Relaxed structures from a DFT study of interstitial H near the interface of Al2O3 on GaN(0001)

They can include metastable forms and reference structures, such as a clean host or a free molecule. Learned potentials proposed many of the starting structures, and made any amorphous part.

A periodic cell (Al52Ga75H5N75O79, charge -1), relaxed in r2SCAN:
286
Lattice="11.4785 0 0 -0.4415 11.47 0 -0.3313 -0.3754 23.6772" pbc="T T T"
N 0.793 10.092 0.035
N 8.699 2.504 0.104
N 2.493 4.013 0.072
N 10.931 4.787 0.125
N 6.958 8.588 0.14
N 6.549 0.205 0.235
N 0.319 1.691 0.185
N 4.741 6.276 0.154
N 3.908 9.38 0.19
N 1.676 7.063 0.251
N 10.04 7.85 0.28
N 9.152 10.916 0.288
Ga 7.256 3.828 0.466
Ga 5.153 1.506 0.64
Ga 2.144 2.2 0.702
Ga 4.28 4.484 0.743
Ga 2.543 10.637 0.746
Ga 10.451 3.007 0.798
Ga 1.197 5.245 0.815
Ga 9.554 6.014 0.779
Ga 6.545 6.782 0.768
Ga 3.474 7.584 0.816
Ga 0.337 8.361 0.835
Ga 5.672 9.862 0.835
Ga 10.966 11.342 0.808
Ga 8.307 0.775 0.894
Ga 8.681 9.104 0.888
N 6.938 4.145 2.34
N 5.206 1.47 2.637
N 2.152 2.189 2.668
N 10.604 2.92 2.73
H 7.676 3.462 2.681
N 4.19 4.535 2.703
N 9.584 5.998 2.729
N 6.491 6.892 2.726
N 2.551 10.625 2.708
N 10.982 11.35 2.748
N 8.349 0.633 2.808
N 1.175 5.273 2.752
N 3.421 7.583 2.751
N 0.352 8.323 2.768
N 8.737 9.064 2.807
N 5.646 9.908 2.769
Ga 3.466 0.934 3.336
Ga 5.531 3.266 3.305
Ga 7.788 5.575 3.336
Ga 4.746 6.291 3.342
Ga 6.549 0.233 3.379
Ga 0.416 1.662 3.371
Ga 2.486 3.982 3.366
Ga 10.896 4.712 3.395
Ga 1.666 7.037 3.393
Ga 10.06 7.775 3.385
Ga 6.951 8.624 3.414
Ga 3.881 9.368 3.371
Ga 0.815 10.095 3.408
Ga 9.216 10.839 3.415
Ga 8.847 2.414 3.546
N 6.549 0.172 5.335
N 3.46 0.92 5.302
N 0.397 1.659 5.336
N 5.659 3.22 5.268
N 2.546 3.969 5.33
N 7.85 5.5 5.292
N 4.766 6.282 5.304
N 1.676 7.026 5.345
N 10.079 7.771 5.34
N 3.883 9.345 5.326
N 10.952 4.717 5.357
N 6.979 8.582 5.36
N 0.807 10.083 5.355
N 9.22 10.832 5.367
N 8.841 2.37 5.517
Ga 5.219 1.442 5.946
Ga 7.459 3.687 5.898
Ga 4.329 4.491 5.92
Ga 6.537 6.78 5.945
Ga 3.442 7.556 5.949
Ga 8.323 0.608 6.028
Ga 2.143 2.18 5.983
Ga 10.584 2.929 6.047
Ga 1.232 5.247 5.992
Ga 9.616 5.989 5.963
Ga 0.356 8.3 5.99
Ga 8.767 9.053 5.984
Ga 5.647 9.862 5.966
Ga 2.566 10.617 5.977
Ga -0.504 11.363 6.01
N 5.197 1.437 7.9
N 2.123 2.181 7.948
N 7.432 3.72 7.883
N 4.328 4.497 7.87
N 9.621 5.997 7.921
N 6.554 6.798 7.895
N 3.439 7.56 7.903
N 0.36 8.294 7.949
N 8.784 9.064 7.938
N 5.643 9.865 7.918
N 2.55 10.615 7.93
N -0.054 -0.115 7.97
N 8.307 0.621 7.975
N 10.566 2.936 8.003
N 1.233 5.247 7.97
Ga 8.758 2.43 8.527
Ga 5.659 3.223 8.495
Ga 2.588 3.963 8.544
Ga 7.853 5.503 8.547
Ga 4.782 6.286 8.485
Ga 6.992 8.598 8.516
Ga 3.877 9.347 8.543
Ga 6.521 0.183 8.576
Ga 3.448 0.917 8.588
Ga 10.924 4.738 8.599
Ga 1.693 7.04 8.578
Ga 10.08 7.762 8.59
Ga 0.81 10.064 8.619
Ga 9.218 10.849 8.602
Ga 0.382 1.645 8.656
N 5.645 3.242 10.429
N 4.793 6.31 10.411
N 6.495 0.237 10.525
N 3.415 0.912 10.548
N 8.753 2.439 10.48
N 2.615 3.962 10.511
N 7.827 5.519 10.519
N 10.083 7.737 10.548
N 7.002 8.652 10.452
N 3.866 9.361 10.487
N 9.236 10.869 10.546
N 10.889 4.736 10.576
N 1.711 7.016 10.567
N 0.818 10.003 10.588
N 0.365 1.617 10.651
Ga 7.407 3.705 11.045
Ga 1.24 5.203 11.009
Ga 10.487 2.914 11.139
Ga 4.392 4.546 11.064
Ga 6.524 6.855 11.067
Ga 3.501 7.574 11.087
Ga 8.786 9.093 11.094
Ga 5.646 9.908 11.064
Ga 8.295 0.658 11.178
Ga 5.159 1.514 11.176
Ga 2.141 2.201 11.213
Ga 2.553 10.6 11.211
Ga 9.544 6.006 11.28
Ga 0.352 8.223 11.256
Ga -0.494 11.256 11.308
H 8.331 0.613 12.714
O 1.119 5.022 12.844
O 6.588 7.373 12.835
O 4.792 1.945 12.949
O 7.323 3.366 12.875
O 4.781 4.779 12.912
O 3.885 7.498 12.892
O 9.08 8.957 12.927
O 5.347 9.984 12.881
O 1.845 2.45 13.052
O 10.403 2.997 13.087
O 9.035 6.127 13.141
O -0.239 10.699 13.103
O 2.567 10.835 13.1
O 0.232 7.85 13.17
Al 5.609 3.316 13.74
Al 8.143 7.668 13.662
Al 0.517 3.585 13.79
Al 5.299 8.37 13.805
Al 8.736 2.903 13.881
Al 4.029 6.056 13.921
Al 0.842 6.374 13.938
Al 4.179 10.881 13.934
Al 10.573 9.197 14.071
Al 1.138 11.144 14.307
Al 2.85 2.409 14.532
O 8.649 1.335 14.754
O -0.288 5.234 14.826
O 2.429 6.2 14.763
Al 9.341 5.736 14.917
O 6.965 8.619 14.851
O 5.528 0.469 15.008
O 4.118 3.614 14.997
O 4.254 9.412 14.971
O 5.084 6.851 15.063
O 9.653 7.629 15.102
O 0.414 0.791 15.165
O 3.035 0.755 15.23
O 6.642 2.983 15.228
O 8.973 4.017 15.183
O 0.718 9.633 15.236
O 9.439 10.247 15.215
Al 10.142 0.502 15.362
O 1.361 3.152 15.364
Al 7.016 1.179 15.585
O 7.527 5.943 15.653
Al 7.955 9.644 15.939
Al 6.5 7.319 16.127
Al 7.454 4.224 16.291
Al 4.491 0.846 16.498
Al 2.42 6.498 16.508
Al 0.621 1.975 16.628
Al -0.161 5.068 16.63
O 7.245 11.097 16.554
Al 4.344 3.968 16.731
Al 4.068 9.163 16.66
O 10.325 1.43 16.84
O 2.584 8.222 16.843
O 9.727 5.834 16.946
O 0.744 6.5 16.901
Al 0.976 9.108 16.891
Al 9.622 7.621 17.017
O 7.968 8.275 17.077
O 6.14 1.448 17.2
O 3.804 2.374 17.278
O 5.326 8.063 17.344
O 5.919 4.532 17.375
O 3.227 5.222 17.408
O 10.766 8.917 17.428
O -0.039 3.549 17.494
O 3.974 10.757 17.451
O 8.502 3.827 17.767
Al 9.568 2.472 18.014
Al 7.142 0.382 18.073
O 1.504 1.401 18.112
O 1.547 9.862 18.47
O 8.49 1.205 18.747
Al 9.057 5.376 18.674
Al 3.26 2.325 18.963
O 9.696 7.243 18.983
Al 5.061 7.697 19.061
Al 10.259 9.315 19.113
Al 1.523 -0.016 19.202
Al 5.877 4.664 19.213
O 5.896 10.821 19.249
O 2.106 3.7 19.314
O 8.668 10.138 19.335
O -0.641 11.033 19.297
Al 0.292 3.493 19.384
O 10.705 4.985 19.412
Al 2.916 5.329 19.368
O 4.629 6.035 19.406
O 3.734 8.828 19.411
Al 4.082 10.664 19.355
O 10.56 2.209 19.497
O 1.667 6.657 19.457
O 3.381 0.6 19.575
O 4.775 3.289 19.65
Al 9.853 0.516 19.672
O 7.532 5.251 19.671
Al 1.935 8.459 19.654
Al -0.203 6.68 19.809
O 6.48 8.13 19.93
Al 7.104 9.716 19.866
O 0.105 8.514 20.077
O 1.565 -0.278 21.126
O 6.721 2.122 21.307
O 0.515 3.655 21.296
O 3.04 5.134 21.291
O 3.964 10.634 21.317
O 9.31 0.651 21.403
O 3.33 2.284 21.484
Al 5.201 2.948 21.505
O 8.952 3.881 21.545
O 5.802 4.801 21.461
O 10.767 6.328 21.546
O 2.034 8.662 21.47
Al 7.606 5.192 21.6
O 7.232 9.796 21.631
Al 3.14 0.464 21.673
O 8.027 6.987 21.669
O 4.821 7.658 21.734
O 10.02 9.294 21.731
Al 0.467 9.603 21.771
Al 8.334 2.158 21.881
Al 2.207 3.654 21.869
Al 10.588 4.531 21.931
Al 6.624 8.104 21.888
Al 4.473 5.907 21.972
Al 3.659 9.018 22.018
Al 9.627 7.554 22.134
Al 8.756 10.507 22.153
H -0.032 1.287 22.841
H 6.283 -0.206 22.893
H 1.34 6.707 22.908
N 5.173 2.878 23.522
N 3.079 0.519 23.637
N 7.526 5.202 23.602

A periodic cell (Al52Ga75H5N75O79, net moment 1 μB), relaxed in r2SCAN:
286
Lattice="11.4785 0 0 -0.4415 11.47 0 -0.3313 -0.3754 23.6772" pbc="T T T"
N 7.861 5.495 0.036
N 0.792 10.092 0.033
N 8.773 2.465 0.076
N 2.521 4.009 0.079
N 10.955 4.794 0.121
N 6.965 8.549 0.147
N 6.532 0.142 0.192
N 0.344 1.689 0.189
N 4.747 6.27 0.167
N 1.682 7.065 0.25
N 3.9 9.364 0.187
N 10.043 7.836 0.289
N 9.15 10.896 0.282
Ga 5.172 1.484 0.652
Ga 2.163 2.196 0.701
Ga 7.356 3.729 0.654
Ga 4.306 4.475 0.745
Ga 2.544 10.631 0.741
Ga 8.284 0.746 0.837
Ga 10.486 3.013 0.761
Ga 1.223 5.248 0.801
Ga 9.574 6.006 0.802
Ga 6.556 6.748 0.771
Ga 3.479 7.575 0.817
Ga 0.341 8.361 0.83
Ga 5.667 9.818 0.822
Ga 10.963 11.341 0.795
Ga 8.683 9.089 0.883
H 6.909 2.084 1.562
N 5.169 1.442 2.674
N 2.109 2.207 2.672
N 10.502 2.977 2.716
N 7.402 3.758 2.7
N 4.307 4.494 2.709
N 1.228 5.268 2.743
N 6.53 6.796 2.731
N 2.538 10.624 2.706
N 10.956 11.378 2.738
N 8.297 0.689 2.782
N 9.616 6.023 2.752
N 3.437 7.566 2.754
N 0.356 8.334 2.766
N 8.725 9.093 2.806
N 5.648 9.86 2.759
Ga 3.418 0.935 3.347
Ga 5.635 3.224 3.343
Ga 6.508 0.187 3.369
Ga 0.351 1.702 3.357
Ga 8.732 2.49 3.375
Ga 2.548 3.98 3.359
Ga 10.942 4.753 3.386
Ga 7.847 5.525 3.372
Ga 4.763 6.277 3.357
Ga 1.673 7.048 3.393
Ga 10.062 7.809 3.389
Ga 6.956 8.576 3.405
Ga 3.869 9.361 3.37
Ga 0.796 10.114 3.401
Ga 9.185 10.883 3.399
N 6.518 0.184 5.318
N 3.421 0.937 5.306
N 0.346 1.695 5.316
N 8.741 2.472 5.33
N 5.642 3.227 5.299
N 2.54 3.985 5.318
N 10.943 4.75 5.34
N 7.85 5.524 5.321
N 4.759 6.292 5.311
N 1.664 7.044 5.341
N 10.064 7.81 5.34
N 6.966 8.591 5.347
N 3.866 9.359 5.322
N 0.784 10.107 5.345
N 9.186 10.882 5.347
Ga 5.184 1.449 5.949
Ga 4.313 4.503 5.929
Ga 11.392 -0.082 5.993
Ga 8.289 0.682 5.962
Ga 2.102 2.203 5.975
Ga 10.51 2.965 5.981
Ga 7.407 3.741 5.953
Ga 1.225 5.262 5.987
Ga 9.614 6.027 5.97
Ga 6.529 6.8 5.954
Ga 3.432 7.569 5.951
Ga 0.345 8.323 5.988
Ga 8.746 9.093 5.975
Ga 5.634 9.872 5.96
Ga 2.544 10.629 5.976
N -0.074 -0.094 7.949
N 8.293 0.67 7.915
N 5.174 1.452 7.895
N 2.096 2.201 7.935
N 10.519 2.953 7.942
N 7.414 3.741 7.903
N 4.313 4.513 7.872
N 9.608 6.022 7.918
N 6.54 6.816 7.897
N 3.426 7.575 7.899
N 0.347 8.314 7.941
N 8.765 9.091 7.924
N 5.632 9.883 7.906
N 2.533 10.63 7.924
N 1.217 5.261 7.959
Ga 8.737 2.453 8.542
Ga 5.634 3.235 8.505
Ga 2.571 3.979 8.543
Ga 4.768 6.302 8.489
Ga 6.978 8.619 8.516
Ga 3.863 9.365 8.54
Ga 6.511 0.205 8.555
Ga 3.422 0.933 8.583
Ga 0.349 1.67 8.63
Ga 10.905 4.749 8.58
Ga 7.843 5.529 8.557
Ga 1.677 7.057 8.575
Ga 10.066 7.789 8.586
Ga 0.79 10.085 8.613
Ga 9.194 10.881 8.578
N 5.631 3.256 10.431
N 4.78 6.323 10.411
N 6.989 8.668 10.447
N 6.487 0.253 10.502
N 3.399 0.928 10.538
N 8.739 2.454 10.48
N 2.6 3.977 10.504
N 7.814 5.535 10.519
N 10.07 7.755 10.54
N 3.853 9.378 10.48
N 9.217 10.889 10.524
N 0.346 1.638 10.626
N 10.876 4.745 10.554
N 1.697 7.031 10.559
N 0.802 10.021 10.577
Ga 7.392 3.721 11.049
Ga 1.224 5.218 11.002
Ga 10.475 2.93 11.141
Ga 4.377 4.56 11.068
Ga 6.511 6.871 11.068
Ga 3.489 7.59 11.086
Ga 8.773 9.112 11.09
Ga 5.633 9.925 11.059
Ga 8.279 0.671 11.177
Ga 5.146 1.524 11.168
Ga 2.123 2.215 11.204
Ga 2.538 10.615 11.206
Ga 9.535 6.022 11.273
Ga 0.34 8.24 11.252
Ga -0.511 11.273 11.296
H 8.311 0.615 12.711
O 1.103 5.034 12.834
O 6.583 7.388 12.832
O 4.79 1.941 12.944
O 7.316 3.373 12.873
O 4.771 4.783 12.912
O 3.88 7.512 12.887
O 9.074 8.968 12.92
O 5.337 10.001 12.875
O 1.835 2.459 13.043
O 10.395 3.007 13.079
O 9.033 6.135 13.131
O -0.249 10.713 13.092
O 2.558 10.842 13.09
O 0.226 7.859 13.161
Al 5.603 3.315 13.742
Al 8.141 7.677 13.66
Al 0.509 3.595 13.789
Al 5.295 8.387 13.803
Al 8.727 2.907 13.883
Al 4.027 6.07 13.915
Al 0.838 6.384 13.934
Al 4.169 10.901 13.934
Al 10.57 9.207 14.067
Al 1.133 11.147 14.302
Al 2.843 2.408 14.523
O 8.652 1.336 14.75
O -0.29 5.238 14.823
O 2.426 6.203 14.758
Al 9.34 5.74 14.91
O 6.965 8.626 14.85
O 5.533 0.475 15.01
O 4.118 3.605 14.992
O 4.25 9.426 14.968
O 5.081 6.862 15.059
O 9.649 7.628 15.098
O 0.416 0.792 15.167
O 3.041 0.753 15.218
O 6.648 2.983 15.225
O 8.976 4.021 15.182
O 0.713 9.634 15.229
O 9.441 10.249 15.215
Al 10.143 0.505 15.364
O 1.358 3.154 15.358
Al 7.022 1.18 15.589
O 7.528 5.946 15.647
Al 7.958 9.645 15.94
Al 6.5 7.322 16.122
Al 7.46 4.226 16.287
Al 4.497 0.847 16.497
Al 2.42 6.498 16.506
Al 0.624 1.978 16.63
Al -0.16 5.068 16.628
O 7.251 11.099 16.556
Al 4.343 3.97 16.722
Al 4.07 9.165 16.658
O 10.325 1.438 16.841
O 2.586 8.223 16.842
O 0.745 6.5 16.9
Al 0.978 9.11 16.886
O 9.729 5.831 16.956
Al 9.621 7.616 17.015
O 7.97 8.275 17.079
O 6.144 1.447 17.206
O 3.811 2.375 17.277
O 5.328 8.063 17.346
O 5.92 4.532 17.364
O 3.228 5.22 17.41
O 10.769 8.907 17.429
O -0.021 3.555 17.504
O 3.976 10.759 17.456
O 8.502 3.825 17.77
Al 9.561 2.466 18.022
Al 7.143 0.374 18.077
O 1.507 1.399 18.113
O 1.556 9.862 18.471
Al 9.058 5.368 18.691
O 8.491 1.196 18.755
Al 3.29 2.326 18.965
O 9.696 7.233 18.999
Al 5.068 7.684 19.06
Al 10.265 9.306 19.111
Al 1.528 -0.016 19.203
Al 5.888 4.649 19.194
O 2.127 3.686 19.34
O 8.676 10.126 19.342
O 5.903 10.801 19.251
O -0.633 11.024 19.301
Al 0.304 3.477 19.384
O 10.706 4.97 19.442
Al 2.924 5.326 19.37
O 4.642 6.019 19.415
O 3.744 8.819 19.421
Al 4.088 10.659 19.356
O 10.561 2.202 19.502
O 1.672 6.65 19.457
O 3.391 0.608 19.594
Al 1.94 8.453 19.648
Al 9.859 0.503 19.669
O 4.8 3.282 19.664
O 7.532 5.219 19.696
Al -0.197 6.674 19.812
O 6.495 8.097 19.934
Al 7.11 9.69 19.861
O 0.112 8.511 20.075
O 1.574 -0.275 21.134
O 6.734 2.107 21.33
O 0.533 3.632 21.308
O 3.042 5.139 21.3
O 3.972 10.626 21.322
O 9.319 0.628 21.399
O 3.39 2.289 21.538
Al 5.233 2.951 21.538
O 5.804 4.786 21.519
O 2.036 8.656 21.469
O 8.965 3.871 21.566
Al 7.601 5.137 21.639
O 10.785 6.327 21.555
O 7.241 9.759 21.631
Al 3.159 0.462 21.672
O 8.021 6.924 21.723
O 4.826 7.648 21.742
O 10.022 9.268 21.737
Al 0.471 9.596 21.762
Al 8.356 2.142 21.873
Al 2.23 3.647 21.867
Al 10.607 4.529 21.916
Al 6.629 8.07 21.885
Al 4.474 5.902 21.982
Al 3.66 9.008 22.01
Al 9.627 7.531 22.14
Al 8.76 10.483 22.141
H 6.233 -0.279 22.849
H -0.01 1.292 22.845
H 1.348 6.716 22.907
N 3.093 0.514 23.647
N 5.238 2.884 23.609

A periodic cell (Al52Ga75H5N75O79, net moment 1 μB), relaxed in r2SCAN:
286
Lattice="11.4785 0 0 -0.4415 11.47 0 -0.3313 -0.3754 23.6772" pbc="T T T"
N 7.863 5.497 0.029
N 0.801 10.086 0.023
N 8.738 2.453 0.104
N 2.532 3.999 0.059
N 10.953 4.781 0.117
N 6.578 0.137 0.162
N 0.347 1.685 0.188
N 4.752 6.256 0.174
N 1.688 7.056 0.246
N 6.963 8.554 0.155
N 3.911 9.364 0.184
N 10.045 7.833 0.294
N 9.158 10.894 0.281
Ga 2.172 2.194 0.693
Ga 7.37 3.742 0.679
Ga 2.551 10.623 0.733
Ga 10.481 3.005 0.769
Ga 4.305 4.459 0.753
Ga 1.226 5.236 0.797
Ga 9.579 6.003 0.805
Ga 6.561 6.745 0.779
Ga 3.481 7.567 0.822
Ga 0.346 8.354 0.831
Ga 5.665 9.809 0.849
Ga 10.975 11.333 0.797
Ga 8.318 0.736 0.871
Ga 8.688 9.085 0.893
H 5.204 1.408 1.936
N 2.127 2.191 2.667
N 10.503 2.966 2.719
N 7.398 3.722 2.677
N 4.316 4.478 2.714
N 1.236 5.254 2.738
N 6.536 6.779 2.736
N 2.549 10.624 2.701
N 10.962 11.369 2.739
N 8.293 0.686 2.791
N 9.618 6.01 2.752
N 3.442 7.561 2.757
N 0.36 8.324 2.764
N 8.727 9.088 2.813
N 5.655 9.85 2.777
N 5.204 1.423 2.948
Ga 3.374 0.91 3.419
Ga 0.355 1.694 3.363
Ga 8.733 2.482 3.391
Ga 5.664 3.271 3.407
Ga 2.554 3.969 3.372
Ga 10.948 4.744 3.391
Ga 7.851 5.497 3.373
Ga 4.765 6.272 3.367
Ga 1.676 7.036 3.398
Ga 10.065 7.797 3.397
Ga 6.966 8.552 3.422
Ga 3.871 9.352 3.389
Ga 0.799 10.101 3.405
Ga 9.196 10.875 3.413
Ga 6.573 0.124 3.464
N 0.351 1.685 5.321
N 8.741 2.46 5.344
N 5.652 3.225 5.342
N 2.546 3.973 5.329
N 10.946 4.74 5.343
N 7.853 5.505 5.323
N 4.763 6.281 5.319
N 1.667 7.033 5.343
N 10.065 7.799 5.346
N 3.872 9.35 5.337
N 0.789 10.095 5.348
N 6.535 0.162 5.381
N 3.418 0.923 5.352
N 6.97 8.577 5.361
N 9.189 10.873 5.358
Ga -0.082 -0.094 6.002
Ga 8.306 0.673 6.005
Ga 5.191 1.438 5.982
Ga 2.098 2.197 6.001
Ga 10.513 2.956 5.99
Ga 7.419 3.733 5.989
Ga 4.314 4.498 5.955
Ga 1.227 5.252 5.995
Ga 9.616 6.015 5.977
Ga 6.535 6.784 5.966
Ga 3.433 7.557 5.962
Ga 0.347 8.31 5.996
Ga 8.75 9.082 5.99
Ga 5.638 9.848 6
Ga 2.543 10.609 6.004
N 8.296 0.661 7.95
N 5.176 1.442 7.921
N 10.518 2.944 7.949
N 7.416 3.73 7.933
N 4.316 4.504 7.893
N 9.608 6.011 7.926
N 6.543 6.806 7.909
N 3.427 7.564 7.909
N 0.347 8.302 7.948
N 8.765 9.082 7.939
N 5.633 9.873 7.939
N 2.531 10.614 7.944
N -0.075 -0.108 7.955
N 2.095 2.191 7.956
N 1.217 5.252 7.965
Ga 5.634 3.224 8.53
Ga 4.77 6.296 8.502
Ga 6.981 8.607 8.538
Ga 6.511 0.197 8.588
Ga 3.424 0.918 8.595
Ga 0.342 1.657 8.633
Ga 8.743 2.444 8.567
Ga 2.57 3.974 8.551
Ga 10.906 4.739 8.587
Ga 7.845 5.523 8.576
Ga 1.678 7.046 8.584
Ga 10.066 7.778 8.594
Ga 3.863 9.35 8.559
Ga 0.786 10.072 8.625
Ga 9.198 10.868 8.599
N 4.782 6.319 10.422
N 6.477 0.256 10.541
N 3.398 0.909 10.549
N 8.743 2.444 10.503
N 5.628 3.24 10.461
N 2.604 3.969 10.507
N 7.813 5.526 10.538
N 10.067 7.745 10.547
N 6.987 8.662 10.469
N 3.854 9.366 10.493
N 9.215 10.879 10.544
N 0.335 1.62 10.622
N 10.877 4.735 10.563
N 1.7 7.02 10.569
N 0.795 10.008 10.587
Ga 1.226 5.206 11.005
Ga 7.394 3.711 11.059
Ga 4.377 4.557 11.072
Ga 6.509 6.864 11.087
Ga 3.489 7.582 11.098
Ga 8.774 9.102 11.104
Ga 5.628 9.921 11.078
Ga 8.28 0.661 11.201
Ga 5.12 1.521 11.203
Ga 2.112 2.199 11.166
Ga 10.481 2.921 11.152
Ga 2.532 10.594 11.211
Ga 9.539 6.013 11.28
Ga 0.337 8.225 11.255
Ga -0.512 11.261 11.312
H 8.319 0.6 12.734
O 1.12 5.006 12.838
O 7.32 3.339 12.882
O 4.819 4.805 12.905
O 6.582 7.382 12.853
O 3.894 7.518 12.9
O 9.076 8.96 12.934
O 5.326 10.013 12.889
O 4.681 2.004 12.994
O 1.841 2.41 12.995
O 10.424 2.992 13.096
O 9.04 6.129 13.14
O -0.25 10.7 13.111
O 2.55 10.803 13.09
O 0.223 7.833 13.157
Al 8.143 7.668 13.671
Al 5.625 3.342 13.753
Al 0.569 3.546 13.774
Al 5.3 8.404 13.81
Al 8.755 2.903 13.886
Al 4.058 6.07 13.912
Al 0.859 6.368 13.924
Al 4.146 10.908 13.964
Al 10.574 9.189 14.076
Al 1.142 11.092 14.315
Al 2.977 2.354 14.38
O 2.452 6.187 14.739
O 8.685 1.338 14.762
O -0.258 5.254 14.849
Al 9.372 5.741 14.906
O 6.967 8.634 14.855
O 5.584 0.481 14.987
O 4.149 3.631 14.974
O 4.264 9.435 14.984
O 5.08 6.863 15.088
O 9.64 7.632 15.103
O 0.473 0.747 15.214
O 3.127 0.707 15.166
O 6.666 2.986 15.231
O 8.978 4.036 15.173
O 0.714 9.559 15.223
O 9.456 10.262 15.227
O 1.457 3.106 15.296
Al 10.19 0.516 15.374
Al 7.057 1.187 15.585
O 7.55 5.968 15.665
Al 7.967 9.657 15.931
Al 6.506 7.336 16.131
Al 7.468 4.243 16.27
Al 4.536 0.853 16.474
Al 2.482 6.521 16.468
Al 0.689 2.034 16.595
Al -0.1 5.171 16.644
O 7.264 11.102 16.561
Al 4.334 3.974 16.699
Al 4.103 9.188 16.67
O 10.369 1.557 16.792
O 0.769 6.681 16.811
O 2.662 8.217 16.848
Al 0.959 8.925 16.856
O 9.764 5.85 16.972
Al 9.591 7.626 17.008
O 7.96 8.298 17.087
O 6.166 1.457 17.201
O 3.827 2.37 17.244
O 5.914 4.553 17.334
O 3.197 5.209 17.399
O 5.356 8.089 17.361
O 10.736 8.901 17.424
O 0.143 3.656 17.481
O 4.003 10.781 17.463
O 8.507 3.844 17.761
Al 9.527 2.462 18.008
Al 7.142 0.366 18.071
O 1.549 1.418 18.102
O 1.537 9.808 18.427
O 8.499 1.186 18.737
Al 9.061 5.381 18.69
Al 3.232 2.302 18.896
O 9.677 7.236 19.019
Al 1.512 -0.057 19.121
Al 5.888 4.676 19.147
Al 5.072 7.698 19.063
Al 10.255 9.308 19.096
O -0.651 11.039 19.215
Al 4.101 10.659 19.348
O 5.911 10.811 19.263
Al 0.314 3.504 19.356
O 2.143 3.683 19.364
O 10.702 4.979 19.438
Al 2.924 5.331 19.359
O 4.637 6.031 19.384
O 1.652 6.645 19.437
O 3.745 8.829 19.427
O 8.679 10.132 19.383
O 10.569 2.224 19.452
O 3.378 0.594 19.581
O 4.807 3.296 19.611
Al 1.936 8.452 19.636
Al 9.869 0.518 19.666
O 7.528 5.226 19.685
Al -0.216 6.683 19.832
Al 7.109 9.696 19.877
O 6.493 8.106 19.951
O 0.101 8.517 20.078
O 1.531 -0.306 21.064
O 6.705 2.068 21.337
O 0.527 3.633 21.294
O 3.05 5.146 21.289
O 3.964 10.635 21.313
O 9.325 0.644 21.398
Al 5.234 2.994 21.416
Al 3.095 0.449 21.546
O 3.41 2.287 21.513
O 5.802 4.794 21.498
O 2.036 8.649 21.46
O 8.948 3.855 21.565
Al 7.599 5.144 21.638
O 10.773 6.319 21.563
O 7.229 9.775 21.649
O 8.015 6.928 21.724
O 4.823 7.645 21.743
O 10.018 9.264 21.744
Al 2.23 3.649 21.839
Al 0.462 9.576 21.752
Al 8.332 2.136 21.893
Al 10.599 4.515 21.916
Al 6.625 8.073 21.897
Al 4.473 5.902 21.995
Al 3.658 9.007 22.004
Al 9.621 7.529 22.149
Al 8.77 10.489 22.138
H -0.009 1.29 22.843
H 1.356 6.709 22.902
H 6.014 11.026 22.855
N 3.071 0.495 23.551
Ga 4.879 1.09 23.633
N 5.278 2.907 23.593
